Relaxed structures from a DFT study of N at the (10-13)[1-210] symmetric tilt grain boundary in hcp Ru

They can include metastable forms and reference structures, such as a clean host or a free molecule. Learned potentials proposed many of the starting structures, and made any amorphous part.

A bicrystal and its third vector (NRu132), relaxed in r2SCAN:
133
Lattice="8.1123 0 0 4.0562 8.2173 0 0 0 27.0259" pbc="T T T"
Ru 2.028 3.547 0
Ru 4.732 3.546 0
Ru 7.435 3.547 0
Ru 4.732 7.318 0
Ru 7.434 7.316 0
Ru 10.142 7.316 0
Ru 2.028 1.068 1.256
Ru 4.732 1.07 1.256
Ru 7.435 1.068 1.256
Ru 3.378 5.482 1.333
Ru 6.086 5.482 1.333
Ru 8.788 5.483 1.334
Ru 3.38 3.078 2.328
Ru 6.084 3.078 2.328
Ru 8.788 3.078 2.325
Ru 4.732 7.539 2.617
Ru 7.436 7.54 2.619
Ru 10.14 7.54 2.619
Ru 4.732 5.1 3.572
Ru 7.436 5.098 3.577
Ru 10.14 5.098 3.577
Ru 2.028 1.343 3.842
Ru 4.732 1.343 3.843
Ru 7.436 1.343 3.842
Ru 6.082 7.1 4.82
Ru 8.788 7.101 4.819
Ru 11.493 7.1 4.82
Ru 3.38 3.334 5.008
Ru 6.084 3.334 5.008
Ru 8.788 3.337 5
Ru 0.676 0.894 6.031
Ru 3.378 0.888 6.037
Ru 6.086 0.888 6.036
Ru 4.732 5.325 6.233
Ru 7.436 5.329 6.231
Ru 10.14 5.329 6.231
Ru 4.732 2.891 7.241
Ru 2.026 2.885 7.251
Ru 7.437 2.885 7.251
Ru 6.083 7.324 7.448
Ru 8.788 7.331 7.435
Ru 11.494 7.323 7.449
Ru 3.382 4.88 8.48
Ru 6.083 4.88 8.48
Ru 8.788 4.887 8.47
Ru 0.676 1.111 8.663
Ru 3.378 1.113 8.659
Ru 6.087 1.113 8.659
Ru 4.732 6.882 9.639
Ru 7.431 6.865 9.644
Ru 10.146 6.865 9.644
Ru 2.026 3.128 9.897
Ru 4.732 3.116 9.896
Ru 7.438 3.128 9.897
Ru 4.732 0.698 10.842
Ru 2.02 0.689 10.868
Ru 7.444 0.689 10.868
Ru 8.788 5.113 11.143
Ru 3.383 5.119 11.163
Ru 6.082 5.119 11.163
Ru 3.37 2.727 12.169
Ru 6.093 2.727 12.169
Ru 8.788 2.735 12.164
Ru 7.358 7.113 12.176
Ru 10.218 7.114 12.176
Ru 4.732 7.153 12.246
Ru 1.983 0.888 13.513
Ru 7.48 0.888 13.513
Ru 4.732 1.024 13.513
Ru 7.424 4.635 13.513
Ru 10.152 4.635 13.513
Ru 4.732 4.674 13.512
N 8.788 7.319 13.513
Ru 4.731 7.154 14.78
Ru 3.37 2.726 14.858
Ru 6.094 2.726 14.858
Ru 8.788 2.734 14.863
Ru 7.358 7.114 14.851
Ru 10.218 7.114 14.851
Ru 3.382 5.118 15.862
Ru 6.081 5.118 15.862
Ru 8.788 5.112 15.883
Ru 2.02 0.688 16.158
Ru 4.732 0.698 16.185
Ru 7.443 0.688 16.158
Ru 2.025 3.128 17.129
Ru 4.732 3.116 17.13
Ru 7.438 3.128 17.129
Ru 4.732 6.881 17.387
Ru 7.43 6.864 17.382
Ru 10.145 6.864 17.382
Ru 0.675 1.112 18.363
Ru 3.376 1.113 18.367
Ru 6.086 1.114 18.367
Ru 3.381 4.879 18.546
Ru 6.082 4.879 18.546
Ru 8.788 4.887 18.556
Ru 6.082 7.324 19.577
Ru 8.788 7.332 19.59
Ru 11.494 7.324 19.577
Ru 2.027 2.884 19.775
Ru 4.732 2.891 19.785
Ru 7.437 2.884 19.775
Ru 4.732 5.326 20.793
Ru 7.436 5.33 20.795
Ru 10.14 5.33 20.795
Ru 0.676 0.893 20.996
Ru 3.378 0.887 20.99
Ru 6.086 0.887 20.99
Ru 3.38 3.335 22.017
Ru 6.084 3.334 22.017
Ru 8.788 3.338 22.025
Ru 6.083 7.1 22.206
Ru 8.788 7.101 22.207
Ru 11.494 7.1 22.206
Ru 2.028 1.344 23.184
Ru 4.732 1.343 23.184
Ru 7.436 1.344 23.184
Ru 7.436 5.098 23.449
Ru 10.14 5.098 23.449
Ru 4.732 5.1 23.455
Ru 4.732 7.54 24.409
Ru 7.436 7.54 24.407
Ru 10.14 7.54 24.407
Ru 3.38 3.079 24.698
Ru 6.084 3.079 24.698
Ru 8.788 3.078 24.701
Ru 3.378 5.482 25.693
Ru 6.086 5.482 25.693
Ru 8.788 5.483 25.692
Ru 2.028 1.068 25.77
Ru 4.732 1.07 25.77
Ru 7.435 1.068 25.77

A bicrystal and its third vector (NRu88), relaxed in r2SCAN:
89
Lattice="5.4082 0 0 1.352 8.2173 0 0.0001 0 27.0592" pbc="T T T"
Ru 2.028 3.544 0.001
Ru 4.73 3.548 0.002
Ru 2.028 7.317 0.002
Ru 4.734 7.318 0.001
Ru 2.029 1.071 1.256
Ru 4.733 1.071 1.257
Ru 3.378 5.483 1.333
Ru 6.087 5.483 1.333
Ru 0.678 3.081 2.33
Ru 3.38 3.08 2.33
Ru 2.028 7.541 2.619
Ru 4.732 7.54 2.619
Ru 2.029 5.1 3.578
Ru 4.733 5.102 3.573
Ru 2.029 1.344 3.844
Ru 4.732 1.344 3.843
Ru 3.382 7.102 4.821
Ru 6.083 7.1 4.818
Ru 0.676 3.336 5.007
Ru 3.381 3.336 5.009
Ru 0.68 0.891 6.036
Ru 3.377 0.89 6.036
Ru 2.026 5.33 6.232
Ru 4.734 5.328 6.235
Ru 4.733 2.893 7.242
Ru 2.028 2.886 7.251
Ru 6.083 7.334 7.435
Ru 3.38 7.322 7.453
Ru 3.383 4.882 8.479
Ru 6.082 4.887 8.479
Ru 0.681 1.116 8.664
Ru 3.375 1.114 8.664
Ru 2.028 6.873 9.645
Ru 4.731 6.875 9.645
Ru 2.023 3.131 9.881
Ru 4.736 3.125 9.903
Ru 4.733 0.701 10.845
Ru 2.028 0.694 10.877
Ru 6.084 5.106 11.149
Ru 3.379 5.117 11.171
Ru 0.684 2.728 12.183
Ru 3.371 2.726 12.172
Ru 2.1 7.112 12.188
Ru 4.66 7.111 12.187
Ru 2.028 0.91 13.531
Ru 4.73 1.027 13.531
Ru 2.048 4.638 13.531
Ru 4.713 4.639 13.531
N 6.084 7.316 13.531
Ru 0.684 2.728 14.879
Ru 3.371 2.726 14.89
Ru 2.1 7.112 14.874
Ru 4.66 7.111 14.875
Ru 3.379 5.117 15.891
Ru 6.084 5.106 15.914
Ru 2.028 0.694 16.186
Ru 4.733 0.701 16.217
Ru 2.023 3.131 17.181
Ru 4.736 3.125 17.159
Ru 2.028 6.873 17.417
Ru 4.732 6.875 17.418
Ru 0.681 1.116 18.398
Ru 3.375 1.114 18.398
Ru 3.383 4.882 18.583
Ru 6.082 4.886 18.583
Ru 3.38 7.322 19.609
Ru 6.083 7.334 19.628
Ru 2.028 2.886 19.811
Ru 4.733 2.893 19.82
Ru 2.026 5.33 20.83
Ru 4.734 5.328 20.828
Ru 0.68 0.891 21.026
Ru 3.377 0.89 21.026
Ru 0.676 3.336 22.055
Ru 3.381 3.336 22.054
Ru 3.382 7.101 22.241
Ru 6.083 7.1 22.244
Ru 2.029 1.343 23.218
Ru 4.732 1.344 23.22
Ru 2.029 5.1 23.484
Ru 4.733 5.102 23.489
Ru 2.028 7.541 24.443
Ru 4.733 7.54 24.443
Ru 0.678 3.081 24.733
Ru 3.38 3.08 24.732
Ru 3.379 5.483 25.729
Ru 6.087 5.483 25.729
Ru 2.03 1.071 25.807
Ru 4.734 1.071 25.806

A bicrystal and its third vector (NRu44), relaxed in r2SCAN:
45
Lattice="2.7041 0 0 -1.3521 8.2173 0 0.0001 0.0001 27.1767" pbc="T T T"
Ru 2.028 3.547 0
Ru -0.676 7.322 0
Ru 2.028 1.069 1.255
Ru 0.676 5.481 1.332
Ru 0.676 3.078 2.332
Ru -0.676 7.54 2.616
Ru -0.676 5.101 3.572
Ru 2.028 1.342 3.843
Ru 0.676 7.099 4.819
Ru 0.676 3.334 5.009
Ru 0.676 0.886 6.04
Ru -0.676 5.328 6.229
Ru 2.028 2.888 7.24
Ru 0.676 7.327 7.438
Ru 0.676 4.884 8.476
Ru 0.676 1.109 8.669
Ru -0.676 6.867 9.643
Ru 2.028 3.13 9.884
Ru 2.028 0.717 10.859
Ru 0.676 5.084 11.159
Ru 0.676 2.73 12.196
Ru -0.676 7.071 12.171
Ru 2.028 1.057 13.589
Ru -0.676 4.619 13.589
N 0.676 7.366 13.589
Ru 0.676 2.73 14.982
Ru -0.676 7.071 15.006
Ru 0.676 5.084 16.018
Ru 2.028 0.717 16.318
Ru 2.028 3.13 17.293
Ru -0.676 6.867 17.534
Ru 0.676 1.11 18.509
Ru 0.676 4.884 18.702
Ru 0.676 7.327 19.74
Ru 2.028 2.888 19.938
Ru -0.676 5.328 20.948
Ru 0.676 0.886 21.137
Ru 0.676 3.334 22.168
Ru 0.676 7.099 22.358
Ru 2.028 1.342 23.334
Ru -0.676 5.101 23.605
Ru -0.676 7.54 24.561
Ru 0.676 3.079 24.846
Ru 0.676 5.481 25.845
Ru 2.028 1.069 25.922
